Relaxed structures from a DFT study of Ti at the Σ7 (321)[-111] symmetric tilt grain boundary in bcc Mo

They can include metastable forms and reference structures, such as a clean host or a free molecule. Learned potentials proposed many of the starting structures, and made any amorphous part.

A periodic cell (Mo149Ti), relaxed in r2SCAN with the first 20 atoms held:
150
Lattice="7.2764 6.8065 0 -6.3669 6.8065 0 0 0 25.7458" pbc="T T T"
Mo -0.894 1.156 0.536
Mo -4.533 7.961 0.536
Mo -1.804 7.962 0.536
Mo 0.925 7.962 0.536
Mo 3.654 7.962 0.536
Mo -1.869 3.673 0.943
Mo 0.859 3.672 0.943
Mo 3.588 3.673 0.943
Mo -0.05 10.479 0.943
Mo 2.678 10.479 0.943
Mo 0.036 1.312 23.963
Mo -3.602 8.119 23.963
Mo -0.873 8.119 23.963
Mo 1.855 8.119 23.963
Mo 4.584 8.119 23.963
Mo -2.767 5.698 24.999
Mo -0.039 5.698 24.999
Mo 2.69 5.698 24.999
Mo 5.419 5.698 24.999
Mo 1.78 12.504 24.999
Mo -5.472 5.994 2.043
Mo -2.743 5.994 2.043
Mo -0.014 5.994 2.043
Mo 2.715 5.994 2.043
Mo 5.443 5.994 2.044
Mo -0.018 1.68 2.898
Mo -3.655 8.486 2.898
Mo -0.926 8.486 2.898
Mo 1.803 8.486 2.898
Mo 4.531 8.486 2.898
Mo -3.646 4.065 3.636
Mo -0.917 4.065 3.636
Mo 1.812 4.065 3.636
Mo -1.826 10.872 3.636
Mo 0.902 10.872 3.636
Mo -4.574 6.498 4.538
Mo -1.845 6.497 4.538
Mo 0.884 6.498 4.538
Mo 3.612 6.497 4.538
Mo 6.341 6.497 4.538
Mo -1.844 2.131 5.373
Mo 0.885 2.131 5.372
Mo -2.752 8.937 5.372
Mo -0.023 8.937 5.371
Mo 2.705 8.938 5.372
Mo -2.742 4.548 6.192
Mo -0.014 4.548 6.192
Mo 2.714 4.548 6.193
Mo -0.924 11.355 6.192
Mo 1.804 11.354 6.192
Mo -0.018 0.182 7.05
Mo -3.656 6.989 7.048
Mo -0.926 6.988 7.047
Mo 1.804 6.987 7.049
Mo 4.531 6.988 7.05
Mo -0.928 2.607 7.915
Mo 1.802 2.607 7.916
Mo -1.835 9.413 7.913
Mo 0.892 9.413 7.914
Mo 3.619 9.414 7.916
Mo -4.562 5.018 8.701
Mo -1.831 5.019 8.701
Mo 0.899 5.02 8.707
Mo 3.627 5.018 8.705
Mo -0.013 11.826 8.706
Mo -5.466 7.48 9.561
Mo -2.731 7.479 9.556
Mo 0.001 7.478 9.558
Mo 2.725 7.48 9.565
Mo 5.449 7.48 9.563
Mo -2.73 3.065 10.52
Mo -0.002 3.054 10.517
Mo 2.728 3.05 10.514
Mo -0.916 9.86 10.52
Mo 1.813 9.865 10.517
Mo 1.785 5.45 11.112
Mo -3.686 5.462 11.096
Mo -0.951 5.472 11.103
Mo 4.506 5.456 11.111
Mo 0.866 12.27 11.107
Mo -0.884 1.108 12.111
Mo -4.511 7.912 12.104
Mo -1.787 7.879 12.094
Mo 0.936 7.917 12.111
Mo 3.669 7.924 12.111
Mo -2.761 5.676 13.415
Mo -0.021 5.693 13.419
Mo 5.421 5.7 13.43
Mo 2.692 5.761 13.431
Mo 1.792 12.516 13.423
Ti -2.71 10.016 13.713
Mo -1.765 3.161 13.805
Mo 0.904 3.183 13.774
Mo 0.08 9.974 13.793
Mo 2.752 9.974 13.79
Mo -1.812 7.637 14.915
Mo -4.528 7.672 14.908
Mo 0.91 7.655 14.925
Mo 3.652 7.663 14.93
Mo 6.38 7.654 14.919
Mo -3.629 5.142 15.769
Mo 1.836 5.141 15.77
Mo 4.56 5.14 15.773
Mo -0.902 5.151 15.77
Mo 0.922 11.949 15.771
Mo 0.002 2.757 16.511
Mo 2.727 2.758 16.51
Mo -0.918 9.567 16.505
Mo 1.819 9.566 16.515
Mo 4.55 9.568 16.51
Mo -5.438 7.124 17.407
Mo -2.708 7.126 17.408
Mo 0.021 7.127 17.414
Mo 2.747 7.127 17.414
Mo 5.478 7.12 17.41
Mo -1.802 4.682 18.246
Mo 0.925 4.685 18.244
Mo 3.656 4.681 18.249
Mo 0.02 11.485 18.248
Mo 2.747 11.487 18.247
Mo -0.9 2.26 19.065
Mo 1.831 2.259 19.059
Mo -1.809 9.066 19.064
Mo 0.918 9.066 19.065
Mo 3.648 9.065 19.065
Mo -3.626 6.622 19.92
Mo -0.898 6.621 19.924
Mo 1.831 6.62 19.924
Mo 4.561 6.62 19.923
Mo 0.923 13.428 19.921
Mo -2.714 4.188 20.792
Mo 0.015 4.186 20.79
Mo 2.743 4.187 20.79
Mo -0.895 10.994 20.791
Mo 1.834 10.994 20.791
Mo 0.915 1.776 21.575
Mo -2.724 8.583 21.573
Mo 0.006 8.583 21.574
Mo 2.735 8.582 21.574
Mo 5.463 8.582 21.573
Mo -4.547 6.11 22.435
Mo -1.818 6.109 22.434
Mo 0.911 6.108 22.436
Mo 3.639 6.108 22.435
Mo 6.368 6.109 22.436
Mo -0.918 3.73 23.405
Mo 1.811 3.729 23.405
Mo -1.827 10.536 23.405
Mo 0.902 10.536 23.405
Mo 3.631 10.536 23.406

A periodic cell (Mo149Ti), relaxed in r2SCAN with the first 20 atoms held:
150
Lattice="7.2764 6.8065 0 -6.3669 6.8065 0 0 0 25.7458" pbc="T T T"
Mo -0.894 1.156 0.536
Mo -4.533 7.961 0.536
Mo -1.804 7.962 0.536
Mo 0.925 7.962 0.536
Mo 3.654 7.962 0.536
Mo -1.869 3.673 0.943
Mo 0.859 3.672 0.943
Mo 3.588 3.673 0.943
Mo -0.05 10.479 0.943
Mo 2.678 10.479 0.943
Mo 0.036 1.312 23.963
Mo -3.602 8.119 23.963
Mo -0.873 8.119 23.963
Mo 1.855 8.119 23.963
Mo 4.584 8.119 23.963
Mo -2.767 5.698 24.999
Mo -0.039 5.698 24.999
Mo 2.69 5.698 24.999
Mo 5.419 5.698 24.999
Mo 1.78 12.504 24.999
Mo -5.472 6.001 2.043
Mo -2.743 6 2.044
Mo -0.015 6 2.043
Mo 2.714 6 2.044
Mo 5.442 6 2.043
Mo -0.019 1.689 2.897
Mo -3.657 8.496 2.897
Mo -0.928 8.496 2.897
Mo 1.801 8.496 2.897
Mo 4.529 8.496 2.897
Mo -3.646 4.076 3.636
Mo -0.917 4.076 3.636
Mo 1.812 4.076 3.636
Mo -1.827 10.883 3.636
Mo 0.902 10.883 3.636
Mo -4.574 6.512 4.538
Mo -1.846 6.512 4.537
Mo 0.883 6.512 4.537
Mo 3.612 6.513 4.537
Mo 6.34 6.513 4.538
Mo -1.844 2.148 5.373
Mo 0.885 2.148 5.373
Mo -2.753 8.954 5.372
Mo -0.024 8.954 5.372
Mo 2.704 8.955 5.373
Mo -2.743 4.567 6.191
Mo -0.014 4.567 6.191
Mo 2.715 4.567 6.191
Mo -0.924 11.374 6.191
Mo 1.804 11.374 6.191
Mo -0.018 0.204 7.05
Mo -3.657 7.01 7.048
Mo -0.927 7.01 7.048
Mo 1.802 7.01 7.048
Mo 4.53 7.01 7.05
Mo -0.929 2.631 7.918
Mo 1.8 2.631 7.917
Mo -1.838 9.438 7.916
Mo 0.891 9.438 7.917
Mo 3.619 9.438 7.918
Mo -4.56 5.042 8.7
Mo -1.832 5.042 8.697
Mo 0.899 5.043 8.697
Mo 3.628 5.043 8.699
Mo -0.011 11.849 8.7
Mo -5.463 7.511 9.563
Mo -2.734 7.51 9.56
Mo -0.004 7.512 9.559
Mo 2.724 7.511 9.563
Mo 5.452 7.511 9.563
Mo -2.73 3.083 10.531
Mo 0 3.082 10.531
Mo 2.729 3.086 10.523
Mo -0.91 9.889 10.528
Mo 1.817 9.891 10.531
Mo -3.681 5.494 11.092
Mo -0.951 5.497 11.086
Mo 1.778 5.495 11.089
Mo 4.509 5.496 11.093
Mo 0.868 12.303 11.095
Mo -0.874 1.119 12.125
Mo -4.509 7.926 12.114
Mo -1.785 7.914 12.112
Mo 0.941 7.92 12.123
Mo 3.668 7.919 12.121
Mo -2.748 5.661 13.408
Mo -0.026 5.657 13.404
Mo 2.708 5.661 13.406
Mo 5.435 5.664 13.417
Mo 1.8 12.483 13.419
Mo -1.777 3.143 13.81
Mo 0.958 3.144 13.833
Mo -2.686 9.954 13.792
Mo 0.041 9.959 13.806
Mo 2.769 9.952 13.821
Mo -4.55 7.617 14.906
Mo -1.816 7.628 14.918
Mo 0.925 7.607 14.915
Mo 3.649 7.626 14.916
Mo 6.371 7.618 14.92
Mo -3.627 5.117 15.768
Mo -0.899 5.121 15.765
Mo 1.822 5.135 15.765
Mo 4.548 5.111 15.774
Mo 0.917 11.925 15.772
Mo -0.019 2.739 16.512
Ti 2.723 2.726 16.506
Mo -0.898 9.534 16.507
Mo 1.81 9.54 16.508
Mo 4.555 9.543 16.514
Mo -5.433 7.11 17.409
Mo -2.708 7.094 17.413
Mo 0.018 7.104 17.413
Mo 2.749 7.108 17.411
Mo 5.477 7.103 17.412
Mo -1.805 4.667 18.248
Mo 0.932 4.655 18.238
Mo 0.016 11.467 18.247
Mo 2.743 11.464 18.244
Mo 3.657 4.666 18.253
Mo -0.904 2.239 19.067
Mo 1.821 2.24 19.075
Mo -1.819 9.048 19.058
Mo 0.916 9.047 19.067
Mo 3.644 9.049 19.061
Mo -3.627 6.604 19.924
Mo -0.897 6.605 19.925
Mo 1.829 6.607 19.924
Mo 4.557 6.599 19.92
Mo 0.919 13.408 19.921
Mo -2.716 4.177 20.79
Mo 0.011 4.182 20.793
Mo 2.741 4.176 20.794
Mo -0.895 10.981 20.794
Mo 1.832 10.982 20.791
Mo 0.918 1.765 21.567
Mo -2.722 8.573 21.575
Mo 0.004 8.572 21.573
Mo 2.735 8.569 21.572
Mo 5.464 8.574 21.572
Mo -4.548 6.103 22.435
Mo -1.82 6.103 22.437
Mo 0.909 6.102 22.436
Mo 3.639 6.102 22.435
Mo 6.367 6.103 22.433
Mo -0.916 3.724 23.402
Mo 1.812 3.726 23.405
Mo -1.826 10.533 23.406
Mo 0.903 10.532 23.406
Mo 3.631 10.533 23.408

A periodic cell (Mo149Ti), relaxed in r2SCAN with the first 20 atoms held:
150
Lattice="7.2764 6.8065 0 -6.3669 6.8065 0 0 0 25.7458" pbc="T T T"
Mo -0.894 1.156 0.536
Mo -4.533 7.961 0.536
Mo -1.804 7.962 0.536
Mo 0.925 7.962 0.536
Mo 3.654 7.962 0.536
Mo -1.869 3.673 0.943
Mo 0.859 3.672 0.943
Mo 3.588 3.673 0.943
Mo -0.05 10.479 0.943
Mo 2.678 10.479 0.943
Mo 0.036 1.312 23.963
Mo -3.602 8.119 23.963
Mo -0.873 8.119 23.963
Mo 1.855 8.119 23.963
Mo 4.584 8.119 23.963
Mo -2.767 5.698 24.999
Mo -0.039 5.698 24.999
Mo 2.69 5.698 24.999
Mo 5.419 5.698 24.999
Mo 1.78 12.504 24.999
Mo -5.476 6.003 2.044
Mo -2.747 6.002 2.045
Mo -0.018 6.002 2.043
Mo 2.711 6.002 2.044
Mo 5.44 6.002 2.043
Mo -0.023 1.694 2.895
Mo -3.662 8.5 2.898
Mo -0.932 8.499 2.896
Mo 1.798 8.499 2.896
Mo 4.526 8.5 2.897
Mo -3.651 4.081 3.636
Mo -0.921 4.079 3.638
Mo 1.807 4.081 3.638
Mo -1.83 10.887 3.636
Mo 0.898 10.886 3.636
Mo -4.581 6.519 4.539
Mo -1.852 6.518 4.536
Mo 0.877 6.516 4.536
Mo 3.607 6.517 4.537
Mo 6.335 6.518 4.54
Mo -1.848 2.154 5.374
Mo 0.882 2.155 5.379
Mo -2.758 8.96 5.37
Mo -0.032 8.96 5.373
Mo 2.699 8.958 5.373
Mo -2.752 4.574 6.192
Mo -0.024 4.579 6.192
Mo 2.707 4.574 6.188
Mo -0.931 11.378 6.189
Mo 1.797 11.379 6.19
Mo -0.028 0.207 7.05
Mo -3.666 7.016 7.047
Mo -0.935 7.017 7.045
Mo 1.794 7.018 7.046
Mo 4.522 7.011 7.049
Mo -0.939 2.636 7.915
Mo 1.784 2.636 7.909
Mo -1.859 9.445 7.923
Mo 0.881 9.444 7.912
Mo 3.611 9.446 7.918
Mo -4.571 5.048 8.699
Mo 0.893 5.04 8.7
Mo 3.616 5.047 8.695
Mo -1.843 5.055 8.695
Mo -0.02 11.855 8.697
Mo -5.463 7.533 9.568
Mo -2.744 7.51 9.557
Mo -0.02 7.525 9.553
Mo 2.717 7.526 9.556
Mo 5.446 7.518 9.559
Mo -2.728 3.09 10.529
Mo -0.031 3.098 10.543
Mo -0.9 9.889 10.534
Mo 1.8 9.893 10.529
Ti 2.715 3.102 10.593
Mo -3.694 5.494 11.086
Mo -0.965 5.512 11.085
Mo 1.751 5.545 11.083
Mo 4.488 5.495 11.08
Mo 0.852 12.304 11.087
Mo -0.896 1.113 12.12
Mo -4.548 7.886 12.142
Mo -1.805 7.921 12.118
Mo 0.938 7.911 12.121
Mo 3.666 7.924 12.122
Mo -2.743 5.647 13.406
Mo -0.019 5.64 13.4
Mo 2.712 5.633 13.397
Mo 5.436 5.656 13.405
Mo 1.802 12.478 13.404
Mo -1.767 3.134 13.816
Mo 0.963 3.123 13.812
Mo -2.673 9.934 13.823
Mo 0.054 9.948 13.822
Mo 2.781 9.943 13.807
Mo -4.521 7.609 14.931
Mo -1.796 7.609 14.918
Mo 0.929 7.611 14.911
Mo 3.653 7.611 14.912
Mo 6.385 7.612 14.917
Mo -3.62 5.113 15.766
Mo -0.889 5.114 15.766
Mo 1.839 5.114 15.764
Mo 4.566 5.116 15.765
Mo 0.928 11.921 15.765
Mo 0.009 2.727 16.51
Mo 2.739 2.728 16.515
Mo -0.898 9.535 16.51
Mo 1.829 9.535 16.508
Mo 4.556 9.534 16.508
Mo -5.429 7.098 17.412
Mo -2.697 7.097 17.412
Mo 0.03 7.097 17.409
Mo 2.757 7.098 17.407
Mo 5.484 7.098 17.408
Mo -1.794 4.657 18.246
Mo 0.934 4.657 18.246
Mo 3.663 4.657 18.245
Mo 0.024 11.463 18.245
Mo 2.753 11.463 18.246
Mo -0.895 2.237 19.064
Mo 1.835 2.237 19.064
Mo -1.803 9.044 19.065
Mo 0.925 9.044 19.063
Mo 3.653 9.044 19.063
Mo -3.621 6.602 19.924
Mo -0.891 6.601 19.923
Mo 1.837 6.602 19.922
Mo 4.565 6.602 19.922
Mo 0.926 13.409 19.922
Mo -2.71 4.173 20.792
Mo 0.019 4.173 20.792
Mo 2.747 4.173 20.792
Mo -0.891 10.98 20.791
Mo 1.837 10.979 20.791
Mo 0.918 1.763 21.573
Mo -2.719 8.57 21.573
Mo 0.009 8.57 21.573
Mo 2.738 8.57 21.573
Mo 5.466 8.57 21.573
Mo -4.544 6.1 22.436
Mo -1.816 6.1 22.436
Mo 0.913 6.101 22.436
Mo 3.641 6.101 22.436
Mo 6.37 6.101 22.436
Mo -0.915 3.725 23.407
Mo 1.814 3.725 23.407
Mo -1.825 10.532 23.407
Mo 0.904 10.532 23.407
Mo 3.633 10.532 23.407

A periodic cell (Mo149Ti), relaxed in r2SCAN with the first 20 atoms held:
150
Lattice="7.2764 6.8065 0 -6.3669 6.8065 0 0 0 25.7458" pbc="T T T"
Mo -0.894 1.156 0.536
Mo -4.533 7.961 0.536
Mo -1.804 7.962 0.536
Mo 0.925 7.962 0.536
Mo 3.654 7.962 0.536
Mo -1.869 3.673 0.943
Mo 0.859 3.672 0.943
Mo 3.588 3.673 0.943
Mo -0.05 10.479 0.943
Mo 2.678 10.479 0.943
Mo 0.036 1.312 23.963
Mo -3.602 8.119 23.963
Mo -0.873 8.119 23.963
Mo 1.855 8.119 23.963
Mo 4.584 8.119 23.963
Mo -2.767 5.698 24.999
Mo -0.039 5.698 24.999
Mo 2.69 5.698 24.999
Mo 5.419 5.698 24.999
Mo 1.78 12.504 24.999
Mo -5.473 6.001 2.043
Mo -2.745 6.001 2.044
Mo -0.016 6.001 2.043
Mo 2.712 6.001 2.044
Mo 5.441 6.001 2.043
Mo -0.02 1.69 2.898
Mo -3.658 8.497 2.897
Mo -0.93 8.497 2.897
Mo 1.799 8.497 2.897
Mo 4.527 8.497 2.897
Mo -3.648 4.077 3.637
Mo -0.919 4.077 3.636
Mo 1.809 4.077 3.636
Mo -1.829 10.883 3.636
Mo 0.9 10.884 3.636
Mo -4.577 6.513 4.539
Mo -1.849 6.514 4.537
Mo 0.88 6.513 4.538
Mo 3.609 6.513 4.538
Mo 6.337 6.513 4.537
Mo -1.848 2.149 5.373
Mo 0.881 2.149 5.373
Mo -2.757 8.956 5.372
Mo -0.028 8.956 5.373
Mo 2.701 8.956 5.373
Mo -2.747 4.568 6.191
Mo -0.019 4.568 6.191
Mo 2.711 4.568 6.191
Mo -0.928 11.375 6.191
Mo 1.8 11.375 6.191
Mo -0.022 0.206 7.049
Mo -3.66 7.012 7.048
Mo -0.933 7.012 7.05
Mo 1.796 7.012 7.049
Mo 4.526 7.011 7.049
Mo -0.933 2.633 7.918
Mo 1.796 2.632 7.918
Mo -1.843 9.439 7.919
Mo 0.886 9.439 7.918
Mo 3.614 9.439 7.919
Mo -4.563 5.045 8.698
Mo -1.835 5.043 8.699
Mo 0.893 5.044 8.697
Mo 3.621 5.045 8.697
Mo -0.016 11.849 8.698
Mo -5.47 7.512 9.561
Mo -2.739 7.512 9.569
Mo -0.01 7.513 9.562
Mo 2.716 7.513 9.563
Mo 5.444 7.513 9.563
Mo -2.736 3.082 10.531
Mo -0.006 3.082 10.532
Mo 2.718 3.09 10.528
Mo -0.918 9.892 10.527
Mo 1.81 9.888 10.533
Mo -3.69 5.492 11.087
Mo -0.954 5.496 11.088
Mo 1.77 5.497 11.086
Mo 4.502 5.499 11.088
Mo 0.862 12.304 11.089
Mo -0.881 1.115 12.124
Mo -4.515 7.927 12.124
Mo -1.806 7.917 12.109
Mo 0.924 7.919 12.127
Mo 3.66 7.919 12.124
Mo 2.709 5.644 13.402
Mo -2.755 5.652 13.392
Mo -0.033 5.665 13.415
Mo 5.441 5.673 13.411
Mo 1.796 12.47 13.408
Mo -1.774 3.142 13.817
Mo 0.95 3.141 13.812
Mo -2.7 9.987 13.818
Mo 0.038 9.951 13.815
Mo 2.768 9.953 13.804
Mo -4.549 7.622 14.917
Ti -1.785 7.638 14.921
Mo 0.949 7.621 14.921
Mo 3.643 7.618 14.914
Mo 6.39 7.625 14.922
Mo -3.619 5.133 15.761
Mo -0.894 5.125 15.772
Mo 1.832 5.126 15.772
Mo 4.562 5.129 15.768
Mo 0.927 11.928 15.767
Mo 0.002 2.747 16.511
Mo 2.74 2.727 16.497
Mo -0.897 9.55 16.526
Mo 1.827 9.545 16.51
Mo 4.55 9.542 16.506
Mo -5.436 7.103 17.412
Mo -2.714 7.102 17.425
Mo 0.016 7.111 17.405
Mo 2.755 7.106 17.415
Mo 5.481 7.108 17.407
Mo -1.797 4.662 18.247
Mo 0.934 4.663 18.248
Mo 3.656 4.665 18.245
Mo 0.018 11.462 18.24
Mo 2.748 11.465 18.244
Mo -0.9 2.246 19.061
Mo 1.825 2.249 19.064
Mo -1.81 9.05 19.066
Mo 0.923 9.048 19.068
Mo 3.65 9.051 19.063
Mo -3.619 6.606 19.915
Mo -0.892 6.605 19.927
Mo 1.834 6.607 19.923
Mo 4.564 6.604 19.922
Mo 0.926 13.413 19.921
Mo -2.713 4.178 20.79
Mo 0.015 4.177 20.792
Mo 2.745 4.176 20.792
Mo -0.894 10.983 20.79
Mo 1.835 10.985 20.787
Mo 0.919 1.764 21.569
Mo -2.723 8.572 21.571
Mo 0.008 8.574 21.573
Mo 2.737 8.572 21.573
Mo 5.465 8.573 21.573
Mo -4.546 6.102 22.438
Mo -1.817 6.103 22.433
Mo 0.912 6.102 22.437
Mo 3.641 6.103 22.436
Mo 6.369 6.102 22.435
Mo -0.916 3.726 23.404
Mo 1.813 3.726 23.406
Mo -1.825 10.532 23.407
Mo 0.903 10.532 23.407
Mo 3.631 10.533 23.405

A periodic cell (Mo149Ti), relaxed in r2SCAN with the first 20 atoms held:
150
Lattice="7.2764 6.8065 0 -6.3669 6.8065 0 0 0 25.7458" pbc="T T T"
Mo -0.894 1.156 0.536
Mo -4.533 7.961 0.536
Mo -1.804 7.962 0.536
Mo 0.925 7.962 0.536
Mo 3.654 7.962 0.536
Mo -1.869 3.673 0.943
Mo 0.859 3.672 0.943
Mo 3.588 3.673 0.943
Mo -0.05 10.479 0.943
Mo 2.678 10.479 0.943
Mo 0.036 1.312 23.963
Mo -3.602 8.119 23.963
Mo -0.873 8.119 23.963
Mo 1.855 8.119 23.963
Mo 4.584 8.119 23.963
Mo -2.767 5.698 24.999
Mo -0.039 5.698 24.999
Mo 2.69 5.698 24.999
Mo 5.419 5.698 24.999
Mo 1.78 12.504 24.999
Mo -5.471 5.998 2.04
Mo -2.745 5.999 2.046
Mo -0.014 5.999 2.042
Mo 2.715 5.999 2.042
Mo 5.444 5.999 2.043
Mo -0.018 1.686 2.9
Mo -3.658 8.495 2.898
Mo -0.928 8.495 2.897
Mo 1.801 8.494 2.897
Mo 4.529 8.495 2.897
Mo -3.647 4.075 3.638
Mo -0.919 4.075 3.636
Mo 1.811 4.073 3.636
Mo -1.827 10.881 3.638
Mo 0.901 10.882 3.641
Mo -4.573 6.51 4.543
Mo -1.843 6.511 4.535
Mo 0.882 6.51 4.535
Mo 3.613 6.508 4.538
Mo 6.34 6.511 4.539
Mo -1.845 2.146 5.375
Mo 0.88 2.15 5.373
Mo -2.756 8.951 5.371
Mo -0.025 8.951 5.37
Mo 2.703 8.951 5.374
Mo -2.746 4.563 6.19
Mo -0.016 4.564 6.187
Mo 2.709 4.566 6.191
Mo -0.93 11.363 6.198
Mo 1.8 11.367 6.193
Mo -0.02 0.194 7.046
Mo -3.662 7.003 7.031
Mo 1.799 7.006 7.044
Mo -0.934 7.008 7.052
Mo 4.528 7.008 7.054
Mo -0.936 2.639 7.917
Mo 1.798 2.623 7.92
Mo -1.839 9.445 7.904
Mo 0.888 9.437 7.917
Mo 3.614 9.431 7.919
Mo -4.554 5.045 8.707
Mo -1.833 5.032 8.694
Mo 0.893 5.039 8.698
Mo 3.624 5.044 8.701
Mo -0.011 11.841 8.701
Mo -5.48 7.506 9.558
Ti -2.737 7.518 9.55
Mo 0.003 7.509 9.559
Mo 2.709 7.504 9.563
Mo 5.46 7.508 9.561
Mo -2.737 3.072 10.526
Mo -0.005 3.08 10.534
Mo 2.717 3.092 10.527
Mo -0.922 9.882 10.525
Mo 1.811 9.883 10.534
Mo -3.692 5.469 11.103
Mo -0.97 5.497 11.08
Mo 1.774 5.486 11.09
Mo 4.509 5.496 11.091
Mo 0.864 12.295 11.096
Mo -0.88 1.115 12.126
Mo -4.502 7.921 12.105
Mo -1.797 7.928 12.129
Mo 0.93 7.923 12.123
Mo 3.664 7.915 12.115
Mo -2.749 5.683 13.415
Mo -0.025 5.666 13.406
Mo 2.705 5.669 13.41
Mo 5.433 5.676 13.415
Mo 1.792 12.479 13.416
Mo -1.773 3.151 13.804
Mo 0.953 3.151 13.811
Mo -2.685 9.961 13.806
Mo 0.048 9.959 13.807
Mo 2.775 9.961 13.804
Mo -4.536 7.632 14.912
Mo -1.799 7.631 14.919
Mo 0.924 7.627 14.914
Mo 3.651 7.631 14.914
Mo 6.38 7.63 14.92
Mo -3.623 5.129 15.768
Mo -0.894 5.128 15.766
Mo 1.834 5.127 15.768
Mo 4.561 5.128 15.769
Mo 0.925 11.934 15.769
Mo 0.004 2.743 16.509
Mo 2.733 2.741 16.509
Mo -0.905 9.549 16.509
Mo 1.824 9.55 16.508
Mo 4.552 9.55 16.508
Mo -5.433 7.111 17.41
Mo -2.705 7.11 17.409
Mo 0.026 7.11 17.41
Mo 2.753 7.111 17.409
Mo 5.481 7.111 17.41
Mo -1.798 4.669 18.246
Mo 0.93 4.668 18.246
Mo 3.659 4.668 18.246
Mo 0.02 11.474 18.246
Mo 2.75 11.475 18.245
Mo -0.898 2.248 19.064
Mo 1.831 2.247 19.063
Mo -1.807 9.054 19.064
Mo 0.921 9.054 19.063
Mo 3.65 9.054 19.064
Mo -3.623 6.611 19.923
Mo -0.895 6.61 19.922
Mo 1.834 6.611 19.923
Mo 4.562 6.611 19.923
Mo 0.924 13.417 19.922
Mo -2.713 4.18 20.791
Mo 0.016 4.18 20.791
Mo 2.745 4.18 20.791
Mo -0.893 10.986 20.791
Mo 1.835 10.987 20.791
Mo 0.917 1.769 21.573
Mo -2.721 8.575 21.573
Mo 0.007 8.576 21.573
Mo 2.736 8.576 21.573
Mo 5.465 8.576 21.573
Mo -4.546 6.105 22.435
Mo -1.817 6.105 22.436
Mo 0.911 6.105 22.436
Mo 3.64 6.105 22.436
Mo 6.369 6.104 22.435
Mo -0.916 3.727 23.406
Mo 1.813 3.727 23.406
Mo -1.826 10.534 23.406
Mo 0.903 10.534 23.406
Mo 3.631 10.534 23.405
